Relaxed point defects in Sr3Zr2S2O5 (Cmc21)

Each is one defect in a periodic cell, named by the atoms that it adds and removes. Nearby atoms may have rearranged, and its site needn't be the most stable one. Unless it was free, the lattice is the bulk crystal's, which may come from another functional.

O in place of one Sr atom (O41S16Sr23Zr16, charge -4), relaxed in r2SCAN:
96
Lattice="0 0 -11.7438 0 -11.7277 -5.8719 -11.9181 -2.9319 -5.8719" pbc="T T T"
O -9.77 -11.586 -20.656
Sr -7.806 -13.184 -19.072
Zr -9.895 -10.247 -19.107
Sr -11.916 -7.383 -19.055
S -7.281 -10.283 -19.035
O -9.867 -6.125 -17.879
O -10.031 -11.971 -17.802
O -2.033 -12.002 -17.336
O -9.796 -9.05 -17.343
Zr -2.041 -10.207 -16.158
O -11.916 -7.414 -16.193
Sr -4.107 -7.374 -16.21
Sr -11.916 -4.356 -16.16
Zr -9.891 -13.184 -16.094
S -7.284 -13.14 -16.125
S -4.73 -10.296 -16.093
Zr -9.826 -7.369 -16.112
S -7.205 -7.243 -16.141
Sr -7.761 -4.357 -16.117
O -0.007 -10.501 -15.988
Sr -7.823 -10.192 -16.017
O -10.025 -11.494 -14.867
O -10.007 -5.622 -14.886
O -2.153 -8.651 -14.791
O -9.597 -8.536 -14.488
O -2.168 -11.493 -14.395
O -2.107 -5.567 -14.368
O -9.767 -2.694 -14.395
Sr -11.911 -7.109 -13.404
Sr -0.007 -10.297 -13.283
Sr -7.713 -13.158 -13.16
S -7.212 -10.292 -13.187
Sr -4.187 -10.252 -13.213
Sr -7.757 -7.449 -13.168
S -4.652 -7.333 -13.163
Zr -2.032 -7.322 -13.237
S -7.254 -4.464 -13.177
Zr -9.848 -4.363 -13.178
Sr -4.17 -4.416 -13.198
S -4.708 -1.471 -13.151
Zr -2.092 -1.499 -13.212
Zr -10.218 -10.292 -13.095
O -0.004 -7.139 -13.052
O -10.023 -6.072 -11.952
O -2.051 -3.2 -12.013
O -9.535 -11.985 -11.886
O -1.893 -9.036 -11.929
O -9.801 -8.931 -11.561
O -2.135 -6.113 -11.477
O -2.118 -11.988 -11.443
O -9.797 -3.185 -11.449
Sr -0.004 -7.285 -10.361
Zr -9.898 -13.138 -10.285
Sr -7.815 -10.306 -10.336
S -4.649 -10.21 -10.256
Zr -9.908 -7.371 -10.258
S -7.26 -7.317 -10.257
S -4.708 -4.305 -10.275
S -7.199 -13.232 -10.204
O -0.006 -10.544 -10.157
Zr -2.042 -10.253 -10.228
Sr -4.102 -7.259 -10.159
Sr -7.741 -4.382 -10.235
Zr -2.079 -4.436 -10.24
Sr -4.146 -1.415 -10.235
O -11.915 -7.121 -9.991
O -9.777 -5.549 -9.075
O -1.891 -8.566 -8.998
O -1.91 -2.691 -9.015
O -2.315 -5.611 -8.624
O -2.141 -11.461 -8.487
O -9.805 -8.499 -8.496
O -9.796 -2.659 -8.482
O 0.001 -6.464 -8.026
Sr -0.014 -10.485 -7.387
Sr -4.232 -10.229 -7.292
S -4.693 -7.359 -7.33
Sr -7.7 -7.346 -7.326
Sr -4.126 -4.514 -7.289
Zr -9.829 -4.431 -7.341
S -7.223 -4.391 -7.294
S -4.654 -1.541 -7.296
Zr -2.071 -1.428 -7.304
O 0 -1.246 -7.302
Zr -1.702 -7.364 -7.229
O -0.001 -8.296 -6.532
O -1.892 -3.146 -6.083
O -2.383 -9.065 -6.027
O -2.12 -6.001 -5.695
O -9.886 -3.198 -5.593
S -4.649 -4.397 -4.373
Zr -2.001 -4.444 -4.387
Sr -4.183 -1.461 -4.352
Sr 0 -1.539 -4.443
O -2.145 -2.625 -3.199
O -0.003 -1.463 -1.512

O in place of one Sr atom (O41S16Sr23Zr16, charge +3, atomic moments summing to 0.6 μB), loosely relaxed in r2SCAN:
96
Lattice="0 0 -11.7438 0 -11.7277 -5.8719 -11.9181 -2.9319 -5.8719" pbc="T T T"
O -11.907 -13.61 -22.114
O -10.272 -11.679 -20.694
Sr -11.883 -13.266 -19.193
S -7.312 -10.471 -19.171
Zr -9.88 -10.3 -19.192
Sr -7.726 -13.324 -19.12
O -9.653 -6.073 -17.862
O -10.186 -11.821 -17.751
O -9.7 -8.984 -17.471
O -2.225 -12.078 -17.313
O -11.912 -7.265 -16.399
Sr -11.815 -10.251 -16.277
S -7.334 -13.177 -16.188
Zr -9.97 -13.132 -16.16
Sr -7.715 -10.28 -16.175
Zr -2.064 -10.348 -16.162
S -4.667 -10.24 -16.159
Zr -9.82 -7.373 -16.148
Sr -4.196 -7.303 -16.099
Sr -7.79 -4.448 -16.089
S -7.233 -7.342 -15.976
O -9.974 -5.669 -14.952
O -1.855 -8.644 -14.882
O -10.072 -11.542 -14.846
O -10.025 -8.656 -14.574
O -9.71 -2.801 -14.61
O -2.22 -5.671 -14.455
O -2.156 -11.52 -14.418
S -7.304 -10.375 -13.27
Sr -4.252 -4.515 -13.263
Zr -9.923 -4.421 -13.312
Sr -0.02 -4.425 -13.287
Sr -7.8 -13.245 -13.226
Sr -4.313 -10.379 -13.205
Zr -9.838 -10.257 -13.159
Zr -2.004 -7.38 -13.235
O 0 -6.978 -13.228
S -7.304 -4.525 -13.181
S -4.72 -1.59 -13.239
Zr -2.135 -1.507 -13.176
S -4.638 -7.455 -13.098
Sr -11.84 -7.431 -13.123
Sr -7.65 -7.471 -13.006
O -11.91 -10.013 -12.943
O -10.095 -11.95 -11.976
O -1.82 -9.005 -11.885
O -2.338 -3.262 -11.95
O -9.994 -5.913 -11.837
O -9.667 -8.713 -11.73
O -9.996 -2.985 -11.735
O -2.117 -12.028 -11.509
O -2.088 -6.137 -11.489
Sr -8.334 -4.187 -10.424
Zr -9.906 -13.182 -10.334
S -7.227 -12.934 -10.28
Zr -2.038 -10.346 -10.278
S -4.616 -10.207 -10.279
O -11.913 -7.636 -10.266
S -5.065 -4.674 -10.287
Zr -1.945 -4.448 -10.323
Sr -4.259 -1.477 -10.291
Sr -3.746 -7.478 -10.24
Zr -9.942 -7.365 -10.242
O -7.487 -6.535 -10.244
Sr -0.084 -1.495 -10.24
O -0.021 -10.62 -10.074
S -6.304 -6.086 -9.364
O -1.814 -8.627 -8.984
O -10.113 -5.626 -9.028
O -2.219 -2.811 -9.042
O -9.718 -2.827 -8.659
O -9.734 -8.502 -8.568
O -2.064 -5.699 -8.635
O -2.166 -11.577 -8.517
S -7.015 -4.859 -7.8
O -0.063 -1.4 -7.511
Sr -4.293 -10.372 -7.365
Sr -0.053 -10.272 -7.438
Zr -2.117 -1.49 -7.372
S -4.598 -7.444 -7.286
Zr -1.985 -7.388 -7.302
Sr -3.887 -4.472 -7.282
Zr -9.974 -4.434 -7.327
S -4.736 -1.622 -7.338
Sr -7.811 -7.651 -7.106
O -1.881 -9.057 -6.055
O -1.907 -3.179 -6.069
O -9.365 -3.102 -5.808
O -2.203 -6.079 -5.637
Sr -0.078 -1.497 -4.568
Sr -0.072 -7.378 -4.482
Zr -2.079 -4.431 -4.372
S -4.718 -4.316 -4.442
Sr -4.213 -1.402 -4.409
O -1.82 -2.777 -3.092
O -0.014 -1.398 -1.136

O in place of one Sr atom (O41S16Sr23Zr16, charge +1, atomic moments summing to 0.6 μB), loosely relaxed in r2SCAN:
96
Lattice="0 0 -11.7438 0 -11.7277 -5.8719 -11.9181 -2.9319 -5.8719" pbc="T T T"
O -10.251 -11.593 -20.679
Sr -11.872 -13.23 -19.231
Zr -9.845 -10.252 -19.18
Sr -11.891 -7.328 -19.172
Sr -7.706 -13.267 -19.128
S -7.275 -10.355 -19.145
O -11.895 -9.921 -19.041
O -9.835 -6.152 -17.882
O -10.097 -11.864 -17.773
O -9.738 -9.01 -17.408
O -2.151 -12.05 -17.326
Sr -11.793 -10.288 -16.299
Zr -9.919 -13.174 -16.162
S -7.29 -13.179 -16.181
Zr -2.042 -10.333 -16.15
Sr -7.717 -10.248 -16.178
S -4.675 -10.232 -16.172
O -11.91 -7.29 -16.193
Sr -11.857 -4.338 -16.178
O -0.021 -10.576 -16.068
Zr -9.799 -7.347 -16.144
S -7.211 -7.304 -16.057
Sr -4.178 -7.31 -16.134
Sr -7.745 -4.367 -16.124
O -11.914 -13.53 -15.983
O -9.888 -5.618 -14.96
O -10.052 -11.53 -14.869
O -1.865 -8.599 -14.892
O -9.891 -8.607 -14.518
O -9.773 -2.691 -14.456
O -2.22 -11.505 -14.407
O -2.174 -5.642 -14.442
S -7.292 -10.372 -13.268
Zr -1.981 -7.34 -13.263
Zr -9.896 -4.399 -13.276
Sr -7.716 -13.268 -13.212
Sr -4.288 -10.361 -13.219
Zr -9.835 -10.28 -13.177
S -7.298 -4.491 -13.159
Sr -4.228 -4.509 -13.216
S -4.718 -1.568 -13.215
Zr -2.094 -1.514 -13.195
O -11.915 -10.008 -13.068
Sr -7.708 -7.467 -13.125
Sr -11.827 -7.434 -13.147
S -4.627 -7.441 -13.149
O -10.15 -11.929 -11.942
O -1.841 -8.98 -11.877
O -10.108 -5.964 -11.897
O -2.32 -3.24 -11.933
O -9.78 -8.798 -11.698
O -9.935 -3.098 -11.598
O -2.093 -12.052 -11.497
O -2.07 -6.077 -11.519
O -7.673 -6.79 -10.649
Zr -9.857 -13.15 -10.283
S -7.301 -13.123 -10.299
Zr -2.011 -10.375 -10.279
S -4.596 -10.222 -10.285
Sr -3.64 -7.51 -10.304
Zr -9.897 -7.364 -10.274
Zr -1.939 -4.427 -10.288
Sr -8.149 -4.268 -10.261
Sr -4.193 -1.442 -10.28
O -11.91 -7.582 -10.223
S -5.236 -4.982 -10.207
S -6.344 -6.69 -9.758
O -2.312 -2.797 -9.051
O -1.796 -8.65 -8.977
O -10.008 -5.623 -9.045
O -9.729 -8.468 -8.553
O -2.161 -5.695 -8.642
O -9.761 -2.758 -8.586
O -2.149 -11.548 -8.507
O -0.058 -1.368 -7.566
Sr -4.247 -10.349 -7.367
Sr -0.013 -10.3 -7.441
S -4.624 -7.43 -7.351
Zr -2.092 -1.502 -7.374
Zr -1.997 -7.375 -7.323
S -7.245 -4.493 -7.341
Sr -4.112 -4.481 -7.317
Zr -9.889 -4.417 -7.301
S -4.722 -1.576 -7.323
Sr -7.769 -7.426 -7.173
O -1.879 -9.049 -6.062
O -1.894 -3.203 -6.112
O -2.164 -6.119 -5.626
O -9.822 -3.171 -5.634
Sr -0.023 -7.38 -4.536
Sr -0.012 -1.523 -4.528
S -4.672 -4.351 -4.404
Zr -2.066 -4.422 -4.4
Sr -4.294 -1.427 -4.4
O -1.89 -2.748 -3.138
O -0.034 -1.484 -1.271

O in place of one Sr atom (O41S16Sr23Zr16, charge -1, atomic moments summing to 0.7 μB), loosely relaxed in r2SCAN:
96
Lattice="0 0 -11.7438 0 -11.7277 -5.8719 -11.9181 -2.9319 -5.8719" pbc="T T T"
O -10.315 -11.575 -20.701
Sr -11.894 -13.203 -19.255
Sr -11.913 -7.297 -19.256
Zr -9.96 -10.246 -19.172
Sr -7.693 -13.328 -19.114
O -7.831 -10.845 -18.888
O -9.981 -6.073 -17.86
O -10.133 -11.906 -17.809
O -2.194 -11.963 -17.407
O -9.634 -9.03 -17.441
Sr -11.898 -10.266 -16.282
Sr -11.885 -4.372 -16.296
Zr -9.887 -13.188 -16.207
S -7.262 -13.104 -16.181
Zr -2.009 -10.277 -16.158
Sr -7.712 -10.202 -16.222
S -4.67 -10.174 -16.212
O -11.912 -7.614 -16.171
Zr -9.858 -7.355 -16.205
Sr -4.193 -7.265 -16.176
S -7.241 -7.238 -16.185
Sr -7.738 -4.305 -16.163
O -11.905 -13.512 -16.116
O -0.011 -10.603 -16.091
O -10.068 -11.527 -14.908
O -1.856 -8.553 -14.923
O -10.033 -5.657 -14.922
O -9.766 -8.572 -14.508
O -2.209 -11.466 -14.435
O -2.181 -5.607 -14.431
O -9.733 -2.682 -14.445
Sr -11.897 -13.173 -13.395
S -7.289 -10.346 -13.328
Sr -11.837 -7.41 -13.312
S -4.661 -7.421 -13.258
Zr -9.877 -4.389 -13.261
Sr -7.709 -13.216 -13.209
Zr -9.826 -10.263 -13.236
Sr -4.276 -10.342 -13.234
Sr -7.697 -7.444 -13.215
Zr -2.05 -7.31 -13.237
S -7.258 -4.518 -13.241
Sr -4.197 -4.459 -13.237
S -4.659 -1.512 -13.243
O -0.031 -6.965 -13.05
O -10.132 -11.927 -11.972
O -1.849 -9.04 -12.008
O -1.932 -3.192 -12.016
O -10.101 -6.02 -11.94
O -9.981 -8.888 -11.681
O -2.17 -12.031 -11.505
O -2.23 -6.153 -11.468
O -9.735 -3.165 -11.534
Zr -2.032 -10.297 -10.366
Sr -11.893 -4.42 -10.449
Zr -9.849 -13.142 -10.305
S -7.303 -13.065 -10.266
S -4.597 -10.187 -10.268
Zr -9.838 -7.377 -10.331
Sr -4.288 -7.287 -10.314
S -7.307 -7.205 -10.314
Zr -2.04 -4.423 -10.324
Sr -7.743 -4.332 -10.299
S -4.668 -4.309 -10.301
Sr -4.18 -1.401 -10.297
O -1.903 -2.685 -9.095
O -1.889 -8.62 -9.033
O -9.996 -5.637 -9.015
O -2.067 -11.512 -8.589
O -9.82 -8.538 -8.558
O -2.161 -5.588 -8.556
O -9.766 -2.659 -8.561
S -6.717 -9.888 -7.807
S -4.682 -7.428 -7.375
Zr -2.025 -7.31 -7.41
Sr -7.884 -7.235 -7.393
O -0.019 -7.103 -7.376
Sr -4.196 -4.457 -7.365
S -7.24 -4.414 -7.358
Zr -9.872 -4.342 -7.375
S -4.67 -1.555 -7.373
Zr -2.042 -1.469 -7.393
Sr -3.863 -10.311 -7.339
O -0.008 -1.173 -7.335
O -11.911 -4.177 -7.235
O -1.875 -9.019 -6.107
O -1.862 -3.186 -6.146
O -2.156 -6.131 -5.637
O -9.757 -3.152 -5.626
Sr -0.013 -7.316 -4.622
Zr -2.035 -4.408 -4.449
S -4.662 -4.31 -4.435
Sr -4.268 -1.384 -4.435
O -0.019 -4.631 -4.296
O -1.886 -2.71 -3.185
Zr -2.026 -1.474 -1.519

O in place of one Zr atom (O41S16Sr24Zr15, charge +2), loosely relaxed in r2SCAN:
96
Lattice="0 0 -11.7438 0 -11.7277 -5.8719 -11.9181 -2.9319 -5.8719" pbc="T T T"
O -9.79 -11.6 -20.899
Sr -11.622 -12.667 -19.238
Sr -8.147 -13.058 -19.112
S -5.117 -12.734 -18.943
Sr -11.8 -7.785 -18.916
O -7.283 -10.713 -18.579
S -5.781 -10.801 -18.483
O -9.726 -6.238 -17.977
O -9.938 -12.002 -17.634
O -2.228 -11.819 -17.526
O -10.234 -8.924 -17.268
S -5.132 -10.383 -16.571
Sr -11.906 -10.478 -16.402
Sr -8.336 -10.307 -16.296
Zr -9.933 -7.297 -16.189
Zr -9.881 -13.288 -16.139
S -7.299 -13.175 -16.142
Zr -2.016 -10.265 -16.132
S -7.302 -7.443 -16.115
Sr -4.3 -7.223 -16.107
Sr -11.885 -4.351 -16.06
Sr -7.767 -4.418 -16.137
O -0.069 -10.295 -15.937
O -2.615 -8.733 -14.885
O -9.883 -5.558 -14.932
O -10.11 -11.523 -14.822
O -2.403 -11.61 -14.61
O -9.897 -8.497 -14.423
O -2.424 -5.613 -14.44
O -9.934 -2.665 -14.408
O -0.273 -7.314 -13.682
Sr -11.814 -13.074 -13.395
S -7.317 -10.276 -13.295
Sr -7.84 -7.33 -13.278
Zr -2.188 -7.315 -13.316
Sr -7.752 -13.204 -13.229
Zr -9.896 -10.196 -13.214
Sr -4.281 -10.245 -13.22
Sr -4.348 -4.427 -13.215
Zr -9.941 -4.342 -13.243
S -7.34 -4.334 -13.175
Zr -1.956 -1.518 -13.191
S -4.861 -7.325 -13.041
O -10.087 -6.167 -12.064
O -10.015 -11.971 -12.004
O -1.977 -8.949 -11.937
O -2.536 -3.022 -11.911
O -1.92 -6.035 -11.595
O -2.167 -11.974 -11.535
O -9.826 -9.066 -11.408
O -9.919 -3.28 -11.433
Zr -2.024 -10.296 -10.407
Zr -9.998 -7.234 -10.395
Zr -9.854 -13.187 -10.327
S -7.276 -13.229 -10.275
O -0.03 -10.408 -10.253
Sr -11.799 -10.316 -10.314
Sr -7.838 -10.33 -10.277
S -4.769 -4.505 -10.264
Zr -2.123 -4.371 -10.339
O -0.104 -4.025 -10.333
S -4.665 -10.238 -10.202
S -7.272 -7.357 -10.235
Sr -4.008 -7.347 -10.206
Sr -7.763 -4.338 -10.243
Sr -4.161 -1.557 -10.202
O -8.428 -8.154 -9.212
O -9.921 -5.595 -9.148
O -2.214 -2.792 -8.952
O -1.935 -8.645 -8.932
O -1.913 -11.626 -8.662
O -2.119 -5.642 -8.653
O -9.936 -2.735 -8.469
Sr -0.092 -4.292 -7.561
Sr -3.372 -10.099 -7.502
O -0.086 -1.446 -7.495
Sr -4.204 -4.395 -7.353
Zr -2.119 -1.458 -7.36
S -4.629 -7.41 -7.305
Zr -1.987 -7.195 -7.289
Zr -9.869 -4.471 -7.324
S -7.261 -4.391 -7.339
S -4.747 -1.485 -7.287
Sr -7.536 -7.226 -7.188
O -0.005 -7.022 -7.196
O -1.84 -8.914 -6.005
O -1.884 -3.117 -6.003
O -2.188 -6.017 -5.614
O -9.936 -3.293 -5.594
S -4.744 -4.321 -4.437
Sr -4.252 -1.429 -4.42
Sr -0.116 -1.383 -4.442
Zr -2.106 -4.391 -4.336
O -0.001 -4.674 -4.009
O -2.285 -2.669 -3.118
O -0.032 -1.714 -1.29

O in place of one Zr atom (O41S16Sr24Zr15, charge -2), loosely relaxed in r2SCAN:
96
Lattice="0 0 -11.7438 0 -11.7277 -5.8719 -11.9181 -2.9319 -5.8719" pbc="T T T"
O -10.042 -11.568 -20.987
Sr -11.532 -12.693 -19.245
Sr -7.797 -13.177 -19.03
Sr -11.607 -7.843 -18.976
O -7.408 -10.79 -18.741
S -6.254 -9.758 -18.42
O -9.954 -6.157 -17.894
O -9.87 -12.028 -17.64
O -2.233 -11.915 -17.477
O -10.171 -8.907 -17.177
S -5.148 -10.188 -16.621
Sr -11.871 -10.502 -16.457
Sr -8.295 -10.325 -16.352
Zr -1.991 -10.295 -16.174
Sr -4.241 -7.261 -16.157
Sr -11.9 -4.46 -16.219
Zr -9.864 -13.289 -16.134
S -7.261 -13.193 -16.093
Zr -9.91 -7.304 -16.051
S -7.324 -7.327 -16.107
Sr -7.757 -4.387 -16.126
O -0.061 -10.544 -16.002
O -2.306 -8.61 -14.995
O -9.865 -5.448 -14.983
O -10.084 -11.484 -14.872
O -2.546 -11.518 -14.594
O -2.206 -5.605 -14.474
O -9.862 -8.471 -14.314
O -9.802 -2.596 -14.338
Sr -11.888 -13.208 -13.378
O -0.194 -7.331 -13.427
Zr -2.13 -7.329 -13.277
Sr -7.777 -13.212 -13.183
Zr -9.882 -10.266 -13.166
S -7.318 -10.304 -13.246
Sr -4.319 -10.28 -13.214
Sr -7.776 -7.365 -13.168
S -4.767 -7.353 -13.182
Zr -9.909 -4.368 -13.237
S -7.271 -4.393 -13.191
Sr -4.241 -4.403 -13.228
Zr -2.03 -1.563 -13.248
S -4.674 -1.439 -13.243
O -10.001 -12.071 -12.065
O -9.912 -6.126 -12.084
O -1.995 -9.031 -12.004
O -2.023 -3.221 -12.034
O -2.169 -11.999 -11.561
O -1.993 -6.121 -11.499
O -9.815 -9.088 -11.418
O -9.878 -3.278 -11.415
Zr -2.046 -10.31 -10.396
Zr -9.849 -13.212 -10.306
S -4.686 -10.229 -10.252
Zr -9.871 -7.287 -10.266
Sr -4.177 -7.317 -10.26
Sr -7.737 -4.402 -10.272
S -4.678 -4.391 -10.307
Zr -2.049 -4.403 -10.291
Sr -4.211 -1.437 -10.281
S -7.278 -13.109 -10.237
O -0.02 -10.412 -10.248
Sr -11.841 -10.147 -10.183
S -7.221 -7.306 -10.235
O -0.059 -4.143 -10.023
Sr -8.053 -10.189 -9.873
O -9.97 -5.517 -9.13
O -2.203 -2.627 -9.125
O -1.985 -8.637 -8.999
O -1.99 -11.595 -8.695
O -9.682 -8.403 -8.643
O -2.114 -5.602 -8.555
O -9.837 -2.656 -8.436
Sr -3.645 -10.304 -7.471
Sr -4.195 -4.392 -7.363
Zr -2.131 -1.457 -7.426
O -0.079 -1.436 -7.432
Sr -7.874 -7.302 -7.287
S -4.64 -7.339 -7.345
Zr -2.012 -7.293 -7.337
Zr -9.902 -4.423 -7.331
S -7.271 -4.448 -7.331
Sr -0.02 -4.419 -7.323
S -4.777 -1.498 -7.319
O -0.014 -7.111 -7.178
O -2.086 -3.173 -6.184
O -1.915 -9.052 -6.116
O -2.171 -6.116 -5.606
O -9.818 -3.285 -5.566
O -0.034 -4.484 -4.483
Sr -0.084 -1.441 -4.489
S -4.721 -4.351 -4.425
Zr -2.087 -4.398 -4.417
Sr -4.216 -1.443 -4.428
O -2.058 -2.657 -3.263
O -0.023 -1.291 -1.35

O in place of one Zr atom (O41S16Sr24Zr15, charge -4), loosely relaxed in r2SCAN:
96
Lattice="0 0 -11.7438 0 -11.7277 -5.8719 -11.9181 -2.9319 -5.8719" pbc="T T T"
O -10.213 -11.594 -21.032
Sr -11.664 -12.699 -19.309
Sr -7.875 -13.242 -19.052
O -7.78 -10.932 -19.072
Sr -11.639 -7.757 -18.93
O -9.984 -6.105 -17.877
O -10.024 -12.065 -17.646
O -2.237 -12.019 -17.388
O -10.01 -8.879 -17.224
Sr -8.025 -10.308 -16.624
Sr -11.761 -10.43 -16.502
O -0.049 -10.606 -16.323
Sr -4.216 -7.343 -16.177
Zr -9.897 -13.256 -16.115
S -7.277 -13.18 -16.124
S -4.667 -10.256 -16.132
Zr -2.048 -10.29 -16.145
Zr -9.875 -7.312 -16.05
S -7.292 -7.312 -16.131
Sr -7.765 -4.374 -16.145
O -1.976 -8.562 -14.96
O -9.903 -5.451 -14.988
O -10.085 -11.465 -14.9
O -2.076 -11.461 -14.397
O -2.08 -5.586 -14.442
O -9.912 -2.624 -14.362
O -9.9 -8.447 -14.308
S -7.308 -10.283 -13.288
Sr -7.748 -13.175 -13.195
Zr -9.861 -10.263 -13.199
Sr -4.251 -10.282 -13.227
Sr -7.745 -7.375 -13.183
S -4.71 -7.355 -13.211
Zr -2.071 -7.316 -13.227
O -0.139 -7.261 -13.2
Zr -9.906 -4.382 -13.223
S -7.257 -4.414 -13.219
Sr -4.186 -4.414 -13.204
S -4.728 -1.495 -13.219
Zr -2.073 -1.515 -13.22
O -9.916 -12.082 -12.119
O -9.821 -6.153 -12.12
O -1.977 -9.061 -11.978
O -2.031 -3.219 -12.016
O -2.141 -12.055 -11.453
O -2.08 -6.116 -11.455
O -9.839 -9.068 -11.448
O -9.837 -3.281 -11.412
Zr -9.913 -13.208 -10.361
Sr -0.004 -1.507 -10.393
Zr -2.058 -10.298 -10.316
S -4.652 -10.242 -10.286
Zr -9.862 -7.276 -10.317
S -7.24 -7.283 -10.284
Sr -4.19 -7.326 -10.254
Sr -7.743 -4.391 -10.284
S -4.69 -4.389 -10.28
Zr -2.052 -4.398 -10.258
Sr -4.226 -1.448 -10.279
S -7.307 -13.121 -10.243
O -0.037 -10.544 -10.111
Sr -11.878 -10.05 -10.141
O -0.046 -4.255 -10.122
Sr -8.125 -10.199 -9.751
O -9.909 -5.511 -9.129
O -2.131 -2.617 -9.098
O -1.954 -8.586 -9.021
O -9.826 -8.392 -8.691
O -2.13 -11.525 -8.563
O -2.11 -5.572 -8.507
O -9.809 -2.625 -8.407
Sr -0.02 -10.249 -7.438
S -4.665 -7.352 -7.352
Sr -7.983 -7.222 -7.352
Zr -2.071 -1.446 -7.358
Sr -3.927 -10.317 -7.315
S -6.669 -9.684 -7.34
Zr -2.015 -7.314 -7.33
Zr -9.9 -4.378 -7.338
S -7.248 -4.39 -7.34
Sr -4.194 -4.408 -7.333
Sr -0.015 -4.395 -7.306
S -4.713 -1.466 -7.334
O -0.04 -1.62 -7.217
O -0.016 -7.17 -7.14
O -2.164 -3.225 -6.172
O -2.006 -9.068 -6.131
O -2.169 -6.132 -5.572
O -9.79 -3.316 -5.57
O -0.04 -4.36 -4.578
S -4.719 -4.391 -4.384
Zr -2.092 -4.376 -4.42
Sr -4.227 -1.446 -4.401
Sr -0.057 -1.444 -4.45
O -2.091 -2.643 -3.246
O -0.037 -1.28 -1.428

O in place of one Zr atom (O41S16Sr24Zr15, charge -6), loosely relaxed in r2SCAN:
96
Lattice="0 0 -11.7438 0 -11.7277 -5.8719 -11.9181 -2.9319 -5.8719" pbc="T T T"
Zr -10.136 -13.177 -22.043
O -9.478 -11.59 -20.993
Sr -8.026 -12.851 -19.241
S -6.988 -10.199 -19.053
Sr -11.823 -12.965 -18.933
Sr -11.773 -7.624 -18.759
O -9.954 -6.088 -17.826
O -9.898 -12.045 -17.689
O -2.301 -12.041 -17.363
O -9.845 -8.88 -17.173
O -0.01 -11.037 -17.018
Sr -11.661 -10.36 -16.43
Sr -7.832 -10.26 -16.302
Sr -11.894 -4.531 -16.291
Sr -7.703 -4.34 -16.152
Zr -9.796 -13.197 -16.117
S -7.23 -13.188 -16.126
S -4.639 -10.259 -16.112
Zr -1.72 -10.226 -16.136
Sr -4.159 -7.382 -16.119
S -7.216 -7.284 -16.078
O -11.916 -7.294 -16.014
Zr -9.81 -7.304 -16.012
O -0.009 -9.402 -15.338
O -9.881 -5.448 -14.955
O -9.882 -11.418 -14.906
O -2.384 -8.542 -14.799
O -1.869 -11.468 -14.405
O -1.958 -5.536 -14.382
O -10.062 -2.636 -14.388
O -9.802 -8.384 -14.254
Sr -11.9 -13.081 -13.375
Sr -4.075 -10.17 -13.28
O -11.892 -10.089 -13.336
S -7.25 -10.253 -13.225
Zr -2.089 -7.322 -13.207
Sr -4.127 -4.354 -13.172
Zr -9.866 -4.346 -13.197
S -7.263 -4.251 -13.22
S -4.684 -1.504 -13.237
Zr -2.057 -1.457 -13.159
Sr -7.792 -13.215 -13.125
Zr -9.853 -10.216 -13.144
Sr -11.897 -7.304 -13.111
Sr -7.702 -7.293 -13.133
O -0.138 -7.31 -13.06
S -4.746 -7.224 -13.108
O -11.913 -4.615 -12.986
O -9.952 -11.982 -12.074
O -9.693 -6.116 -12.098
O -1.959 -3.199 -11.969
O -2.086 -9.034 -11.932
O -2.036 -11.977 -11.458
O -9.843 -9.027 -11.412
O -2.091 -6.082 -11.402
O -9.89 -3.221 -11.409
O -11.902 -7.062 -10.5
S -7.163 -13.235 -10.319
S -4.633 -10.246 -10.278
Zr -9.82 -7.185 -10.263
Sr -7.715 -4.371 -10.286
Sr -4.181 -1.398 -10.286
Sr -7.673 -10.307 -10.172
O -0.001 -10.306 -10.199
Zr -2.063 -10.24 -10.238
S -7.213 -7.309 -10.203
Sr -4.12 -7.314 -10.194
Zr -2.046 -4.404 -10.193
S -4.665 -4.347 -10.249
Sr -11.346 -10.066 -9.585
O -9.798 -5.414 -9.181
O -2.028 -2.61 -9.07
O -2.009 -8.528 -9.022
O -10.013 -8.22 -8.59
O -2.043 -11.458 -8.522
O -2.128 -5.514 -8.453
O -9.848 -2.611 -8.426
S -7.211 -4.503 -7.369
O -11.908 -4.389 -7.389
S -4.647 -1.391 -7.361
Sr -7.964 -7.529 -7.27
S -4.614 -7.317 -7.292
Zr -1.992 -7.292 -7.264
Zr -9.835 -4.373 -7.297
Sr -4.183 -4.386 -7.289
Zr -2.013 -1.439 -7.328
Sr -4.093 -10.284 -7.236
O -1.976 -9.027 -6.118
O -2.205 -3.188 -6.142
O -2.026 -6.08 -5.578
O -9.578 -3.252 -5.617
Zr -2.004 -4.361 -4.38
Sr -4.172 -1.472 -4.405
S -4.648 -4.435 -4.348
Sr -0.015 -1.411 -4.329
O -2.105 -2.621 -3.227
